Relaxed structures from a DFT study of these cases:
- an O vacancy with added H near the interface of amorphous Al2O3 on amorphous InGaZnO4
- an O vacancy near the interface of amorphous Al2O3 on amorphous InGaZnO4

They can include metastable forms and reference structures, such as a clean host or a free molecule. Learned potentials proposed many of the starting structures, and made any amorphous part.

A periodic cell (Al52Ga20HIn20O157Zn20, charge +3), relaxed in r2SCAN:
270
Lattice="11 0 0 0 11 0 0 0 25.6374" pbc="T T T"
In 9.512 9.794 0.015
O 7.498 9.628 0.099
O 0.605 10.006 0.067
Zn 6.768 0.353 0.439
In 2.622 3.97 0.523
Ga 8.441 4.266 0.536
Zn 3.571 0.581 0.636
O 5.766 7.327 0.77
O 5.655 3.335 1.129
Ga 5.666 5.392 1.147
In 3.651 7.62 1.108
In 0.158 6.213 1.206
O 1.464 7.789 1.19
O 3.805 5.514 1.324
O 9.164 5.728 1.543
O 3.4 9.816 1.498
O 9.043 2.95 1.649
O 3.02 2.182 1.672
Zn 10.971 2.879 1.74
O 0.36 0.931 1.786
Zn 1.517 9.669 1.847
O 5.662 0.491 2.023
O 1.027 4.44 2.184
O 9.214 9.981 2.16
H 8.334 9.683 2.446
Ga 5.702 2.23 2.539
O 6.274 5.547 2.951
Ga 10.416 0.073 3.094
O 4.444 7.923 3.196
In 4.7 10.034 3.16
Ga 2.795 1.981 3.461
Zn 8.675 2.796 3.5
Zn 9.199 5.865 3.494
O 0.209 6.52 3.582
O 0.607 9.722 3.62
O 6.968 2.039 3.898
O 4.501 2.716 3.918
O 6.65 9.483 3.87
Zn 4.962 4.674 4.037
Ga 1.229 4.814 3.992
O 3.219 0.274 4.077
In 6.342 7.389 4.083
O 9.6 1.156 4.265
O 1.449 2.839 4.38
O 3.065 5.098 4.508
Zn 3.46 6.946 4.505
Ga 0.595 8.045 4.523
O 9.436 4.182 4.588
In 7.719 0.106 4.684
O 8.141 6.776 4.968
Zn 1.986 10.3 5.084
O 2.359 8.356 5.168
Ga 5.577 2.336 5.528
O 6.071 4.163 5.641
Zn 10.857 2.907 5.7
O 0.796 4.857 5.884
O 5.022 6.869 5.897
O 8.923 10.062 5.998
O 6.438 0.83 6.12
In 8.175 4.858 6.086
O 10.812 8.06 6.148
In 2.64 3.885 6.367
O 3.982 2.19 6.572
In 8.745 8.149 6.84
O 1.017 10.598 6.759
Zn 0.265 6.3 7.009
O 9.581 2.377 7.106
In 3.854 8.08 7.114
Zn 2.621 0.811 7.211
O 1.314 2.445 7.205
In 9.975 0.287 7.327
O 4.072 10.172 7.327
Zn 5.555 5.27 7.374
O 9.353 6.147 7.466
Ga 0.831 8.968 7.729
O 1.847 7.367 7.754
O 6.921 8.67 7.79
O 7.35 4.345 7.906
O 3.881 4.423 7.946
In 6.305 10.726 7.862
Ga 4.291 2.646 8.535
O 10.133 8.9 8.549
O 8.28 0.275 8.609
In 7.973 2.468 8.617
O 5.946 1.827 8.66
In 0.189 3.002 8.883
O 3.243 1.057 9.099
Zn 8.447 5.458 9.133
O 5.821 6.043 9.206
O 4.192 8.213 9.186
O 10.807 0.928 9.338
O 1.879 9.599 9.3
Ga 3.794 10.083 9.311
O 9.402 3.772 9.678
Zn 2.152 7.564 9.737
In 6.291 8.066 9.714
O 5.593 10.36 9.91
Zn 1.523 0.357 10.019
O 1.63 3.906 10.017
O 8.252 7.072 10.241
Ga 9.93 7.947 10.168
O 4.445 3.368 10.348
Ga 4.634 5.238 10.35
O 0.378 6.888 10.433
In 9.235 0.188 10.596
Zn 5.901 1.354 10.59
O 7.831 1.755 10.747
O 3.131 6.325 10.828
Ga 2.8 2.978 11.186
O 9.699 9.347 11.379
O 2.005 1.378 11.531
In 1.177 5.322 11.652
O 3.401 9.329 11.732
In 9.099 3.044 11.777
O 5.399 5.879 11.99
Zn 7.468 6.383 12.045
Ga 4.222 7.463 11.972
O 5.919 8.416 12.006
O 5.104 1.21 12.298
O 10.946 3.655 12.308
Zn 5.027 10.29 12.36
O 10.034 1.012 12.484
O 8.099 4.676 12.484
O 2.789 4.142 12.579
Ga 0.844 1.268 12.923
Ga 9.812 8.928 13.201
Ga 2.296 9.113 13.24
O 8.316 7.762 13.306
Zn 4.322 4.831 13.44
O 0.563 8.282 13.404
O 3.234 7.368 13.487
Ga 5.938 2.018 13.686
O 0.573 5.631 13.667
O 7.812 2.21 13.753
Ga 6.708 8.467 13.836
O 1.538 10.775 13.753
O 5.867 3.821 14.013
O 6.281 10.229 14.048
Al 0.051 4.011 14.11
Al 7.712 4.1 14.107
O 0.78 2.38 14.342
Al 0.669 7.021 14.665
O 9.54 10.001 14.659
In 9.313 1.106 14.805
O 9.406 3.839 14.864
O 3.166 9.3 15.013
O 7.438 5.614 15.071
O 5.716 7.636 15.236
O 4.122 5.723 15.304
Al 3.659 7.561 15.297
O 5.333 1.471 15.383
Al 1.981 10.517 15.474
O 10.246 7.303 15.646
Al 6.197 10.956 15.664
O 3.076 3.412 15.76
Al 5.802 5.752 15.85
O 2 6.819 15.759
Al 1.412 2.528 16.047
O 0.69 4.273 15.993
Al 2.474 5.07 16.041
Al 8.675 6.543 15.991
O 7.827 0.374 16.213
O 2.286 1.02 16.248
Al 9.872 9.039 16.202
O 8.174 8.271 16.3
O 0.588 9.706 16.25
Al 4.609 2.802 16.387
O 10.517 1.907 16.516
Al 9.786 3.611 16.669
O 5.73 4.156 16.775
O 5.577 9.774 16.793
Al 6.54 8.243 16.941
O 8.061 2.892 17.241
O 8.946 5.22 17.186
O 3.972 7.709 17.264
O 6.627 6.421 17.405
Al 7.267 4.42 17.617
O 2.835 10.245 17.724
Al 7.88 1.23 17.753
O 2.533 5.223 17.822
Al 4.247 9.338 17.847
O 4.328 2.007 17.932
Al 1.111 9.663 17.932
O 1.558 2.613 18.001
Al 2.684 1.109 18.092
O 10.121 9.139 18.232
Al 2.718 6.91 18.257
Al 10.885 1.815 18.545
O 10.348 3.572 18.471
O 1.38 8.032 18.477
O 6.498 0.58 18.642
Al 1.161 4.323 18.605
O 0.889 0.24 18.71
O 9.314 0.861 18.702
O 6.786 8.547 18.72
O 0.163 5.817 18.843
Al 9.484 5.121 19.141
Al 10.719 7.52 19.12
Al 7.235 6.83 19.157
O 7.523 4.816 19.334
O 8.985 6.922 19.304
Al 5.171 1.595 19.475
Al 9.461 10.299 19.466
O 4.596 9.372 19.637
Al 6.415 10.026 19.786
O 3.303 0.974 19.879
O 3.427 6.784 19.894
O 1.822 4.219 20.324
O 0.424 1.892 20.385
O 5.985 6.418 20.373
O 6.114 2.841 20.483
O 8.056 10.217 20.488
Al 1.048 0.215 20.558
Al 4.886 7.79 20.713
Al 6.251 4.663 20.83
O 2.153 9.77 20.812
O 10.567 10.235 20.785
O 5.57 0.409 20.864
O 9.849 4.801 20.87
Al 2.957 5.441 20.949
O 0.159 7.631 20.865
Al 3.801 10.566 20.869
Al 1.152 3.02 21.459
O 6.246 8.821 21.454
O 4.386 4.6 21.591
Al 0.015 5.997 21.607
Al 1.833 8.108 21.631
Al 6.675 1.723 21.897
O 1.774 6.21 22.028
O 3.665 8.104 22.012
Al 7.625 9.684 22.113
O 7.338 4.886 22.341
Al 9.094 4.193 22.381
O 0.89 0.374 22.503
O 8.368 2.406 22.46
O 2.588 2.514 22.473
Al 10.815 9.923 22.474
O 0.073 3.666 22.701
O 3.801 10.935 22.672
Al 4.093 3.408 22.874
O 6.942 0.11 22.973
O 9.899 6.016 23.017
O 9.189 9.188 22.994
O 5.602 2.503 23.098
Al 2.403 0.872 23.207
O 0.905 8.701 23.157
Al 4.199 7.816 23.638
Al 5.284 10.786 23.628
O 5.158 6.404 23.726
Al 9.375 7.487 23.738
Al 6.739 5.789 23.753
Al 8.736 1.995 24.172
O 7.677 7.282 24.165
O 5.335 9.107 24.207
Al 0.133 3.996 24.406
O 9.325 3.762 24.521
O 4.041 3.564 24.645
O 9.889 0.749 24.756
O 2.892 7.966 24.768
O 2.222 0.769 24.896
Al 1.171 8.396 24.949
O 5.074 0.832 25.048
Al 5.617 2.627 24.992
O 7.346 2.019 25.217
O 1.047 5.263 25.181
O 10.348 7.819 25.177
Al 6.559 8.258 25.177
O 6.907 4.917 25.336
O 0.684 2.719 25.492
Al 0.585 0.893 25.554

A periodic cell (Al52Ga20HIn20O157Zn20, charge +3), relaxed in r2SCAN:
270
Lattice="11 0 0 0 11 0 0 0 25.6374" pbc="T T T"
O 0.627 10.033 0.148
In 9.554 9.833 0.398
In 2.63 3.972 0.491
Ga 8.473 4.296 0.568
Zn 6.81 0.366 0.667
Zn 3.504 0.594 0.667
O 5.833 7.379 0.879
In 3.651 7.609 1.102
O 5.655 3.27 1.159
Ga 5.68 5.393 1.166
O 3.834 5.509 1.212
In 0.164 6.23 1.24
O 1.47 7.802 1.2
O 9.152 5.781 1.538
O 3.39 9.836 1.497
O 9.117 2.986 1.649
O 3.021 2.211 1.675
Zn 0.039 2.916 1.747
O 0.394 0.981 1.807
Zn 1.526 9.675 1.924
O 1.064 4.49 2.19
O 5.837 0.346 2.309
O 8.867 10.483 2.283
Ga 5.806 2.194 2.579
O 6.261 5.481 2.957
Ga 10.372 0.173 3.12
O 4.273 7.808 3.151
In 4.495 9.946 3.269
Ga 2.807 2.025 3.47
Zn 8.857 2.827 3.542
Zn 9.143 5.937 3.497
O 0.188 6.579 3.584
O 0.492 9.727 3.59
O 7.185 2.042 3.778
O 4.572 2.625 3.929
O 3.052 0.28 4.039
Ga 1.241 4.876 3.999
Zn 4.975 4.601 4.07
In 6.203 7.28 4.115
In 7.477 10.937 4.145
O 6.206 9.321 4.24
O 1.536 2.943 4.415
O 9.982 1.34 4.462
O 9.529 4.301 4.543
O 3.107 5.079 4.477
Zn 3.335 6.938 4.54
Ga 0.504 8.099 4.556
O 8.055 6.74 4.971
Zn 1.852 10.368 5.131
O 2.288 8.418 5.159
O 8.785 9.998 5.5
Ga 5.535 2.308 5.603
O 6.106 4.099 5.643
Zn 10.923 3.057 5.678
O 6.395 0.743 5.851
O 0.864 5.015 5.893
O 4.907 6.834 5.938
In 8.254 4.739 6.135
O 10.72 8.181 6.187
In 2.652 3.959 6.394
In 9.742 0.539 6.528
O 3.932 2.209 6.598
In 8.634 8.171 6.651
O 0.826 10.732 6.732
O 9.427 2.65 6.919
Zn 0.221 6.402 7.056
In 3.723 8.131 7.073
O 1.243 2.567 7.215
O 3.963 10.231 7.223
Zn 2.468 0.926 7.255
Zn 5.561 5.336 7.371
O 9.322 6.189 7.449
In 6.284 10.731 7.631
O 6.934 8.702 7.736
O 1.72 7.526 7.778
Ga 0.68 9.151 7.815
O 7.299 4.394 7.941
O 3.913 4.446 7.955
O 8.357 0.351 8.132
O 5.982 1.81 8.569
In 8.001 2.491 8.573
Ga 4.333 2.672 8.556
O 10.021 9.008 8.691
In 0.198 3.054 8.969
O 3.247 1.103 9.097
Zn 8.436 5.474 9.134
O 4.134 8.293 9.127
O 5.785 6.126 9.203
Ga 3.787 10.171 9.184
O 1.843 9.706 9.295
O 10.878 1.057 9.457
O 9.369 3.766 9.681
Zn 2.149 7.652 9.746
In 6.258 8.126 9.677
O 5.642 10.357 9.718
O 1.706 3.916 10.031
In 9.295 10.88 10.006
Zn 1.543 0.411 10.135
Ga 9.91 7.888 10.229
O 4.5 3.402 10.343
O 8.225 7.062 10.258
Ga 4.639 5.276 10.352
O 0.393 6.88 10.433
Zn 6.046 1.187 10.521
O 7.998 1.473 10.58
O 3.145 6.384 10.811
Ga 2.872 2.984 11.21
O 9.705 9.366 11.367
O 2.108 1.39 11.635
In 1.203 5.315 11.647
In 9.125 2.806 11.782
O 3.365 9.343 11.77
O 5.425 5.914 11.995
Zn 7.508 6.283 12.031
Ga 4.221 7.496 11.97
O 5.887 8.483 11.96
O 5.174 1.208 12.211
O 10.929 3.652 12.256
O 8.115 4.54 12.408
Zn 4.954 10.313 12.431
O 2.842 4.192 12.56
O 10.089 1.032 12.744
Ga 0.905 1.28 13.006
Ga 9.8 8.96 13.184
O 8.314 7.745 13.261
Ga 2.283 9.101 13.279
Zn 4.351 4.881 13.441
O 0.553 8.271 13.412
O 3.251 7.354 13.499
Ga 5.922 2.029 13.648
O 7.785 2.175 13.72
O 0.604 5.603 13.678
Ga 6.703 8.451 13.771
O 1.568 10.766 13.819
O 5.874 3.829 14.012
Al 0.054 3.983 14.046
O 6.253 10.203 14.041
Al 7.743 4.053 14.064
O 0.971 2.494 14.338
Al 0.68 7 14.665
O 9.527 9.94 14.694
In 9.316 1.063 14.785
O 9.44 3.78 14.844
O 7.486 5.576 15.044
O 3.192 9.277 15.046
O 5.751 7.612 15.217
O 5.317 1.456 15.345
O 4.144 5.714 15.327
Al 3.681 7.538 15.304
Al 2.016 10.495 15.527
Al 6.191 10.944 15.643
O 10.267 7.26 15.662
O 3.099 3.419 15.81
Al 5.841 5.705 15.819
O 2.014 6.808 15.767
Al 8.693 6.511 16.001
Al 1.449 2.533 16.066
O 0.689 4.271 16.102
Al 2.481 5.065 16.068
O 7.815 0.365 16.199
Al 9.895 8.991 16.204
O 2.317 1.014 16.275
O 8.202 8.231 16.34
O 0.608 9.674 16.278
Al 4.633 2.784 16.383
O 10.569 1.881 16.504
Al 9.852 3.596 16.657
O 5.773 4.118 16.759
O 5.594 9.762 16.793
Al 6.546 8.212 16.915
O 8.104 2.858 17.242
O 8.974 5.185 17.19
O 3.999 7.691 17.282
O 6.652 6.382 17.387
Al 7.304 4.378 17.602
Al 7.899 1.2 17.742
O 2.847 10.225 17.736
O 2.555 5.214 17.85
Al 4.267 9.324 17.846
O 4.371 1.987 17.933
O 1.586 2.583 18.041
Al 1.124 9.631 17.958
Al 2.721 1.098 18.105
Al 2.751 6.893 18.279
O 10.148 9.1 18.258
Al 10.908 1.785 18.538
O 10.365 3.54 18.497
O 1.408 8.006 18.522
Al 1.176 4.302 18.601
O 0.905 0.205 18.748
O 6.52 0.557 18.662
O 9.333 0.822 18.692
O 6.761 8.504 18.714
O 0.176 5.787 18.897
Al 7.241 6.795 19.137
Al 10.727 7.491 19.137
Al 9.496 5.084 19.156
O 7.534 4.768 19.333
O 8.988 6.888 19.309
Al 5.193 1.566 19.485
Al 9.476 10.265 19.465
O 4.6 9.362 19.652
Al 6.421 9.995 19.765
O 3.382 0.955 19.884
O 3.471 6.739 19.909
O 1.85 4.192 20.34
O 0.427 1.866 20.407
O 6.008 6.376 20.38
O 6.114 2.814 20.527
O 8.056 10.167 20.468
Al 1.016 0.186 20.59
Al 4.895 7.753 20.696
Al 6.286 4.632 20.824
O 10.547 10.213 20.814
O 5.627 0.371 20.909
O 9.823 4.799 20.91
O 0.149 7.629 20.888
O 2.157 9.774 20.862
Al 3.818 10.549 20.894
Al 2.97 5.416 20.979
Al 1.153 3.008 21.463
O 6.244 8.755 21.461
Al 0.003 5.996 21.628
O 4.41 4.601 21.684
Al 1.807 8.098 21.658
Al 6.698 1.665 21.903
O 1.771 6.2 22.031
O 3.66 8.067 22.006
Al 7.63 9.608 22.075
Al 9.109 4.131 22.412
O 7.332 4.83 22.373
O 0.85 0.352 22.539
O 8.364 2.348 22.504
O 2.581 2.482 22.479
Al 10.771 9.907 22.512
O 0.062 3.637 22.71
O 3.798 10.938 22.701
Al 4.113 3.317 22.875
O 9.167 9.139 22.958
O 5.566 2.305 23.135
O 9.961 6.026 23.087
O 6.984 10.995 23.053
Al 2.37 0.846 23.211
O 0.866 8.682 23.201
Al 4.166 7.918 23.64
Al 5.272 10.875 23.685
Al 6.797 5.754 23.777
Al 9.429 7.515 23.792
O 5.331 6.661 23.937
Al 8.753 1.964 24.231
O 7.75 7.222 24.196
O 5.285 9.186 24.239
Al 0.123 4.031 24.405
O 9.311 3.755 24.52
H 7.535 10.116 24.522
O 4.094 3.55 24.633
O 9.879 0.709 24.831
O 2.872 7.992 24.774
O 2.209 0.772 24.9
Al 6.416 8.064 25.033
Al 1.154 8.429 25.006
Al 5.626 2.578 25.06
O 5.101 0.796 25.208
O 1.039 5.289 25.189
O 7.355 1.947 25.26
O 10.312 7.905 25.279
O 6.902 4.88 25.361
O 7.519 9.675 25.414
O 0.699 2.744 25.471
Al 0.578 0.914 25.581

A periodic cell (Al52Ga20HIn20O157Zn20, charge +3), relaxed in r2SCAN:
270
Lattice="11 0 0 0 11 0 0 0 25.6374" pbc="T T T"
O 7.521 9.583 0.134
O 0.581 10.01 0.191
Zn 6.792 0.305 0.488
In 2.6 3.942 0.49
Ga 8.451 4.257 0.508
In 9.494 9.849 0.457
Zn 3.586 0.541 0.643
O 5.753 7.252 0.734
Ga 5.598 5.329 0.95
O 5.707 3.325 1.114
In 3.647 7.593 1.108
In 0.129 6.223 1.175
O 1.472 7.771 1.221
O 3.792 5.473 1.311
O 3.408 9.773 1.516
O 3.094 2.192 1.64
O 9.065 2.964 1.635
O 9.124 5.732 1.561
Zn 10.982 2.911 1.706
O 0.467 1.01 1.827
Zn 1.539 9.652 1.91
O 5.638 0.425 2.045
O 1.01 4.469 2.182
Ga 5.749 2.177 2.499
O 8.972 10.456 2.464
O 6.213 5.513 2.901
H 7.015 4.999 3.072
Ga 10.478 0.212 3.158
O 4.487 7.831 3.177
In 4.632 10.002 3.211
Ga 2.834 1.984 3.418
Zn 8.795 2.779 3.51
Zn 9.293 5.957 3.524
O 0.23 6.565 3.584
O 0.589 9.745 3.626
O 7.089 1.999 3.769
O 4.573 2.663 3.895
O 3.159 0.276 4.049
Ga 1.217 4.827 3.99
Zn 4.877 4.62 4.082
In 6.289 7.46 4.301
O 6.355 9.512 4.26
In 7.788 0.016 4.404
O 1.567 2.888 4.382
O 9.9 1.35 4.464
O 9.456 4.252 4.535
O 3.058 5.124 4.478
Zn 3.409 6.964 4.48
Ga 0.587 8.091 4.535
O 8.114 6.755 4.944
Zn 1.94 10.349 5.102
O 2.371 8.399 5.156
Ga 5.654 2.312 5.516
O 6.144 4.152 5.547
Zn 10.899 2.806 5.615
O 0.805 4.861 5.875
O 4.97 6.825 5.933
O 8.946 10.068 5.87
O 6.644 0.879 6.031
In 8.257 4.811 6.116
O 10.812 8.06 6.154
In 2.639 3.846 6.328
O 4.041 2.173 6.539
In 8.769 8.19 6.841
O 0.982 10.612 6.758
Zn 0.275 6.3 7.011
O 9.594 2.521 7.125
In 3.795 8.097 7.094
In 9.937 0.389 7.159
Zn 2.639 0.821 7.189
O 1.322 2.411 7.161
O 4.071 10.191 7.265
Zn 5.562 5.288 7.367
O 9.354 6.152 7.461
O 6.923 8.661 7.732
In 6.344 10.729 7.724
O 1.82 7.395 7.759
Ga 0.799 9.005 7.763
O 3.894 4.414 7.88
O 7.316 4.358 7.89
O 8.311 0.287 8.514
Ga 4.323 2.655 8.508
O 5.958 1.806 8.624
In 7.964 2.477 8.614
O 10.107 8.883 8.562
In 0.158 3.028 8.826
O 3.268 1.064 9.077
Zn 8.418 5.466 9.133
O 5.816 6.066 9.207
O 4.177 8.236 9.152
O 10.819 0.947 9.258
O 1.887 9.629 9.287
Ga 3.817 10.113 9.251
O 9.376 3.79 9.685
Zn 2.159 7.593 9.746
In 6.283 8.101 9.683
O 5.639 10.338 9.805
Zn 1.525 0.4 9.979
O 1.605 3.908 9.982
O 8.232 7.079 10.237
Ga 9.92 7.927 10.177
O 4.439 3.392 10.309
Ga 4.644 5.255 10.361
O 0.385 6.893 10.437
In 9.282 0.168 10.509
Zn 5.941 1.252 10.549
O 7.852 1.71 10.707
O 3.139 6.341 10.821
Ga 2.795 2.989 11.142
O 9.694 9.344 11.366
O 2.02 1.384 11.514
In 1.165 5.313 11.642
O 3.393 9.329 11.742
In 9.097 3.014 11.767
O 5.402 5.883 12.003
Zn 7.467 6.375 12.04
Ga 4.222 7.469 11.979
O 5.906 8.433 12.001
O 5.133 1.194 12.262
O 10.944 3.642 12.306
O 10.048 0.999 12.422
Zn 4.984 10.289 12.421
O 2.789 4.144 12.546
O 8.107 4.665 12.473
Ga 0.843 1.271 12.897
Ga 9.801 8.943 13.189
Ga 2.278 9.107 13.239
O 8.31 7.767 13.298
Zn 4.315 4.822 13.437
O 0.547 8.281 13.403
O 3.224 7.362 13.487
Ga 5.947 2.007 13.662
O 7.822 2.199 13.731
O 0.56 5.623 13.662
O 1.534 10.779 13.743
Ga 6.699 8.464 13.827
O 5.869 3.809 13.994
Al 0.038 4.001 14.106
Al 7.712 4.096 14.096
O 6.266 10.224 14.058
O 0.744 2.354 14.345
Al 0.656 7.013 14.659
O 9.537 10.009 14.655
In 9.321 1.114 14.809
O 9.397 3.824 14.87
O 3.151 9.296 15.013
O 7.436 5.612 15.063
O 5.71 7.632 15.233
O 4.117 5.716 15.3
Al 3.645 7.555 15.296
O 5.329 1.47 15.364
Al 1.968 10.518 15.467
O 10.237 7.302 15.644
Al 6.193 10.958 15.67
O 3.065 3.406 15.752
Al 5.798 5.75 15.843
O 1.988 6.811 15.752
Al 1.399 2.521 16.048
O 0.681 4.264 15.987
Al 2.464 5.065 16.041
Al 8.667 6.542 15.995
O 7.824 0.379 16.213
Al 9.866 9.038 16.199
O 2.277 1.016 16.251
O 8.167 8.274 16.302
O 0.578 9.709 16.254
Al 4.605 2.798 16.374
O 10.514 1.906 16.534
Al 9.783 3.61 16.679
O 5.731 4.15 16.762
O 5.567 9.772 16.794
Al 6.531 8.241 16.938
O 8.06 2.889 17.25
O 8.945 5.217 17.186
O 3.961 7.704 17.265
O 6.627 6.415 17.399
Al 7.264 4.418 17.612
O 2.827 10.245 17.732
Al 7.88 1.225 17.759
O 2.523 5.22 17.822
O 4.329 2.003 17.92
Al 4.237 9.333 17.85
Al 1.103 9.662 17.937
O 1.554 2.61 18.008
Al 2.684 1.107 18.096
O 10.122 9.138 18.245
Al 2.713 6.905 18.267
O 10.345 3.572 18.488
O 1.379 8.032 18.486
O 6.493 0.572 18.64
Al 10.883 1.811 18.555
Al 1.16 4.321 18.62
O 0.883 0.233 18.73
O 9.309 0.858 18.715
O 6.769 8.538 18.719
O 0.161 5.815 18.855
Al 10.719 7.519 19.135
Al 9.482 5.124 19.157
Al 7.229 6.827 19.159
O 7.519 4.812 19.332
O 8.979 6.923 19.306
Al 5.168 1.587 19.47
Al 9.457 10.293 19.48
O 4.582 9.365 19.643
Al 6.404 10.016 19.786
O 3.319 0.977 19.876
O 3.426 6.773 19.901
O 1.83 4.212 20.334
O 0.424 1.889 20.398
O 5.979 6.409 20.377
O 6.117 2.826 20.483
O 8.042 10.202 20.485
Al 1.024 0.206 20.583
Al 4.872 7.781 20.718
Al 6.251 4.648 20.817
O 2.146 9.78 20.843
O 10.548 10.237 20.814
O 5.569 0.398 20.864
O 9.831 4.831 20.898
O 0.159 7.638 20.881
Al 3.799 10.569 20.875
Al 2.949 5.442 20.968
Al 1.162 3.015 21.467
O 6.23 8.806 21.46
O 4.382 4.587 21.596
Al 10.992 6.02 21.656
Al 1.814 8.119 21.668
Al 6.677 1.69 21.894
O 1.764 6.211 22.048
O 3.653 8.093 22.028
Al 7.623 9.656 22.112
O 7.343 4.862 22.323
Al 9.089 4.15 22.384
O 0.867 0.377 22.532
O 8.376 2.368 22.478
O 2.586 2.502 22.5
Al 10.77 9.934 22.517
O 0.065 3.666 22.691
O 3.804 10.928 22.684
Al 4.104 3.391 22.875
O 6.937 0.085 22.972
O 9.168 9.163 22.964
O 5.605 2.473 23.096
O 9.917 6.052 23.086
Al 2.395 0.85 23.224
O 0.872 8.714 23.204
Al 5.29 10.759 23.637
Al 6.745 5.796 23.704
O 5.144 6.377 23.729
Al 4.189 7.802 23.654
Al 9.377 7.537 23.802
Al 8.749 1.939 24.195
O 7.668 7.27 24.165
O 5.337 9.084 24.232
Al 0.129 3.999 24.389
O 9.33 3.733 24.513
O 4.073 3.558 24.651
O 9.889 0.718 24.847
O 2.873 7.972 24.781
O 2.218 0.707 24.915
Al 5.638 2.579 24.976
Al 1.145 8.425 24.998
O 5.088 0.801 25.063
O 7.355 1.971 25.23
O 1.04 5.261 25.176
Al 6.574 8.239 25.193
O 6.921 4.88 25.267
O 10.315 7.864 25.279
O 0.719 2.719 25.461
Al 0.59 0.885 25.587
